Relaxed crystal structures

Pb5Ti5O14 (P1), relaxed in r2SCAN+U+rVV10:
{"group": "P1", "cell": {"a": 5.707, "b": 6.888, "c": 8.692, "alpha": 76.39, "beta": 71.48, "gamma": 88.44}, "sites": [["Pb", "1a", 0, 0, 0], ["Pb", "1a", 0.1845, 0.8231, 0.6295], ["Pb", "1a", 0.4188, 0.6234, 0.2134], ["Pb", "1a", 0.6188, 0.4302, 0.8114], ["Pb", "1a", 0.8063, 0.2226, 0.4071], ["Ti", "1a", 0.0486, 0.519, 0.011], ["Ti", "1a", 0.2245, 0.3433, 0.6009], ["Ti", "1a", 0.4298, 0.129, 0.2076], ["Ti", "1a", 0.6156, 0.9531, 0.797], ["Ti", "1a", 0.83, 0.7368, 0.4035], ["O", "1a", -0.0416, 0.1708, 0.6868], ["O", "1a", -0.027, 0.6633, 0.1884], ["O", "1a", 0.0694, 0.566, 0.4904], ["O", "1a", 0.1691, 0.47, 0.789], ["O", "1a", 0.1672, 0.9606, 0.2932], ["O", "1a", 0.2798, 0.3609, 0.0911], ["O", "1a", 0.3756, 0.2685, 0.388], ["O", "1a", 0.3847, 0.7515, 0.8959], ["O", "1a", 0.463, 0.1669, 0.6892], ["O", "1a", 0.5767, 0.0625, 0.9889], ["O", "1a", 0.571, 0.5604, 0.49], ["O", "1a", 0.6735, 0.9633, 0.2881], ["O", "1a", 0.7726, 0.865, 0.5917], ["O", "1a", 0.7656, 0.3715, 0.0871]]}

Ti5Sn5O14 (P1), relaxed in r2SCAN+U+rVV10:
{"group": "P1", "cell": {"a": 5.898, "b": 7, "c": 8.489, "alpha": 77.3, "beta": 73.1, "gamma": 83.14}, "sites": [["Sn", "1a", 0, 0, 0], ["Sn", "1a", 0.1758, 0.8324, 0.6426], ["Sn", "1a", 0.4271, 0.6289, 0.2452], ["Sn", "1a", 0.6171, 0.4595, 0.8378], ["Sn", "1a", 0.7973, 0.2178, 0.4193], ["Ti", "1a", 0.0567, 0.5311, 0.0036], ["Ti", "1a", 0.2343, 0.3508, 0.5997], ["Ti", "1a", 0.4445, 0.1436, 0.202], ["Ti", "1a", 0.6308, 0.9647, 0.7934], ["Ti", "1a", 0.8507, 0.7526, 0.3929], ["O", "1a", 0.0029, 0.1975, 0.6658], ["O", "1a", -0.0078, 0.704, 0.1625], ["O", "1a", 0.1119, 0.5932, 0.4645], ["O", "1a", 0.1897, 0.5068, 0.7712], ["O", "1a", 0.2169, 0.9882, 0.2823], ["O", "1a", 0.3183, 0.3766, 0.0632], ["O", "1a", 0.4187, 0.3075, 0.3682], ["O", "1a", 0.4555, 0.7603, 0.8754], ["O", "1a", 0.4995, 0.1849, 0.6651], ["O", "1a", 0.6303, 0.0694, 0.9831], ["O", "1a", 0.608, 0.607, 0.4548], ["O", "1a", 0.7184, 1.0031, 0.2812], ["O", "1a", 0.824, 0.8943, 0.5784], ["O", "1a", 0.7903, 0.4142, 0.0519]]}

Zr5Sn5O14 (P1), relaxed in r2SCAN+U+rVV10:
{"group": "P1", "cell": {"a": 5.921, "b": 7.215, "c": 9.294, "alpha": 75.04, "beta": 70.69, "gamma": 89.88}, "sites": [["Sn", "1a", 0, 0, 0], ["Sn", "1a", 0.1753, 0.8682, 0.6493], ["Sn", "1a", 0.387, 0.6905, 0.2092], ["Sn", "1a", 0.6513, 0.4901, 0.8379], ["Sn", "1a", 0.7783, 0.311, 0.4069], ["Zr", "1a", 0.0906, 0.5405, -0.0108], ["Zr", "1a", 0.2523, 0.3811, 0.5855], ["Zr", "1a", 0.4769, 0.1635, 0.1905], ["Zr", "1a", 0.6551, 0.9921, 0.777], ["Zr", "1a", 0.8647, 0.7838, 0.393], ["O", "1a", -0.0009, 0.1586, 0.6682], ["O", "1a", 0.0281, 0.6947, 0.1582], ["O", "1a", 0.1075, 0.571, 0.4417], ["O", "1a", 0.1842, 0.5072, 0.7625], ["O", "1a", 0.2192, 0.9427, 0.2714], ["O", "1a", 0.3211, 0.3565, 0.0484], ["O", "1a", 0.4339, 0.2788, 0.371], ["O", "1a", 0.4478, 0.7342, 0.8821], ["O", "1a", 0.5142, 0.1921, 0.6482], ["O", "1a", 0.6437, 0.0549, 0.9791], ["O", "1a", 0.6097, 0.5603, 0.4591], ["O", "1a", 0.7418, 0.9868, 0.2451], ["O", "1a", 0.8362, 0.8625, 0.5908], ["O", "1a", 0.7721, 0.3992, 0.0468]]}

Pb5Zr5O14 (P1), relaxed in r2SCAN+U+rVV10:
{"group": "P1", "cell": {"a": 5.921, "b": 7.229, "c": 9.311, "alpha": 76.16, "beta": 70.83, "gamma": 90.98}, "sites": [["Pb", "1a", 0, 0, 0], ["Pb", "1a", 0.17, 0.8527, 0.6588], ["Pb", "1a", 0.4141, 0.686, 0.2163], ["Pb", "1a", 0.6747, 0.4288, 0.8344], ["Pb", "1a", 0.8806, 0.2991, 0.4207], ["Zr", "1a", 0.0716, 0.5305, 0.0105], ["Zr", "1a", 0.2603, 0.3745, 0.5946], ["Zr", "1a", 0.453, 0.157, 0.2098], ["Zr", "1a", 0.6208, 0.9759, 0.7898], ["Zr", "1a", 0.8489, 0.7756, 0.3983], ["O", "1a", -0.0885, 0.2093, 0.6748], ["O", "1a", -0.0317, 0.6692, 0.1828], ["O", "1a", 0.0822, 0.563, 0.4585], ["O", "1a", 0.1136, 0.4976, 0.7818], ["O", "1a", 0.1798, 0.9412, 0.2763], ["O", "1a", 0.2628, 0.3467, 0.0938], ["O", "1a", 0.3274, 0.2552, 0.4018], ["O", "1a", 0.3749, 0.7464, 0.8983], ["O", "1a", 0.4019, 0.1487, 0.7085], ["O", "1a", 0.5944, 0.072, 0.9837], ["O", "1a", 0.5843, 0.5404, 0.4897], ["O", "1a", 0.6682, 0.9495, 0.2759], ["O", "1a", 0.7935, 0.8701, 0.5951], ["O", "1a", 0.7424, 0.3781, 0.0782]]}

Pb5Hf5O14 (P1), relaxed in r2SCAN+U+rVV10:
{"group": "P1", "cell": {"a": 5.89, "b": 7.162, "c": 9.253, "alpha": 76.24, "beta": 70.79, "gamma": 90.82}, "sites": [["Pb", "1a", 0, 0, 0], ["Pb", "1a", 0.1629, 0.8493, 0.6503], ["Pb", "1a", 0.4694, 0.6284, 0.2183], ["Pb", "1a", 0.6648, 0.4347, 0.829], ["Pb", "1a", 0.8868, 0.2784, 0.4079], ["Hf", "1a", 0.0708, 0.5329, -0.0004], ["Hf", "1a", 0.251, 0.3666, 0.5885], ["Hf", "1a", 0.4483, 0.1405, 0.1977], ["Hf", "1a", 0.6194, 0.9722, 0.782], ["Hf", "1a", 0.8537, 0.766, 0.3908], ["O", "1a", -0.0737, 0.1835, 0.6624], ["O", "1a", -0.0629, 0.6669, 0.1748], ["O", "1a", 0.057, 0.5512, 0.4629], ["O", "1a", 0.1154, 0.482, 0.7782], ["O", "1a", 0.1607, 0.9487, 0.2734], ["O", "1a", 0.2599, 0.3467, 0.0824], ["O", "1a", 0.3323, 0.2704, 0.3785], ["O", "1a", 0.3665, 0.7453, 0.891], ["O", "1a", 0.4129, 0.148, 0.6921], ["O", "1a", 0.5929, 0.0797, 0.9715], ["O", "1a", 0.5605, 0.5489, 0.4682], ["O", "1a", 0.6718, 0.9552, 0.2678], ["O", "1a", 0.7747, 0.8595, 0.5898], ["O", "1a", 0.7318, 0.3855, 0.0731]]}

TiSnO3 (P4mm), relaxed in r2SCAN+U+rVV10:
{"group": "P4mm", "cell": {"a": 3.812, "c": 4.453}, "sites": [["Sn", "1a", 0, 0, 0], ["Ti", "1b", 0.5, 0.5, 0.5699], ["O", "1b", 0.5, 0.5, 0.1841], ["O", "2c", 0.5, 0, 0.6945]]}

Ti5Sn5O14 (P1), relaxed in PBEsol:
{"group": "P1", "cell": {"a": 5.947, "b": 7.021, "c": 8.409, "alpha": 77.73, "beta": 73.44, "gamma": 81.88}, "sites": [["Sn", "1a", 0, 0, 0], ["Sn", "1a", 0.1738, 0.834, 0.6453], ["Sn", "1a", 0.4192, 0.6304, 0.243], ["Sn", "1a", 0.613, 0.4511, 0.839], ["Sn", "1a", 0.7965, 0.2188, 0.4229], ["Ti", "1a", 0.0534, 0.53, 0.0076], ["Ti", "1a", 0.2324, 0.3538, 0.6015], ["Ti", "1a", 0.4435, 0.1434, 0.2063], ["Ti", "1a", 0.6238, 0.9635, 0.7967], ["Ti", "1a", 0.8452, 0.7517, 0.3963], ["O", "1a", 0.0044, 0.2048, 0.6665], ["O", "1a", -0.0046, 0.7034, 0.1661], ["O", "1a", 0.1082, 0.595, 0.4684], ["O", "1a", 0.1886, 0.5095, 0.7749], ["O", "1a", 0.2202, 0.9917, 0.2855], ["O", "1a", 0.3147, 0.3782, 0.0696], ["O", "1a", 0.4173, 0.3079, 0.3721], ["O", "1a", 0.4529, 0.7642, 0.879], ["O", "1a", 0.4944, 0.1883, 0.6726], ["O", "1a", 0.6272, 0.0748, 0.9836], ["O", "1a", 0.6107, 0.6071, 0.458], ["O", "1a", 0.716, 0.0013, 0.2837], ["O", "1a", 0.8199, 0.8951, 0.5831], ["O", "1a", 0.7917, 0.4168, 0.0562]]}

Pb5Ti5O14 (P1), relaxed in PBEsol:
{"group": "P1", "cell": {"a": 5.706, "b": 6.876, "c": 8.659, "alpha": 76.62, "beta": 71.41, "gamma": 88.43}, "sites": [["Pb", "1a", 0, 0, 0], ["Pb", "1a", 0.1838, 0.8234, 0.6289], ["Pb", "1a", 0.4226, 0.6237, 0.212], ["Pb", "1a", 0.6227, 0.4326, 0.8107], ["Pb", "1a", 0.807, 0.222, 0.4067], ["Ti", "1a", 0.0504, 0.5158, 0.0115], ["Ti", "1a", 0.2228, 0.3433, 0.6003], ["Ti", "1a", 0.4301, 0.1271, 0.2079], ["Ti", "1a", 0.6111, 0.9545, 0.796], ["Ti", "1a", 0.8295, 0.7351, 0.4033], ["O", "1a", -0.0426, 0.1705, 0.6862], ["O", "1a", -0.0287, 0.6629, 0.1874], ["O", "1a", 0.0665, 0.5645, 0.4901], ["O", "1a", 0.1674, 0.4703, 0.7883], ["O", "1a", 0.1666, 0.9604, 0.2924], ["O", "1a", 0.2801, 0.3597, 0.0906], ["O", "1a", 0.3752, 0.2683, 0.3872], ["O", "1a", 0.3828, 0.7515, 0.8952], ["O", "1a", 0.4614, 0.1668, 0.6888], ["O", "1a", 0.5763, 0.0613, 0.9884], ["O", "1a", 0.5697, 0.5604, 0.4892], ["O", "1a", 0.6718, 0.9618, 0.2876], ["O", "1a", 0.7711, 0.8643, 0.5916], ["O", "1a", 0.7668, 0.37, 0.0866]]}
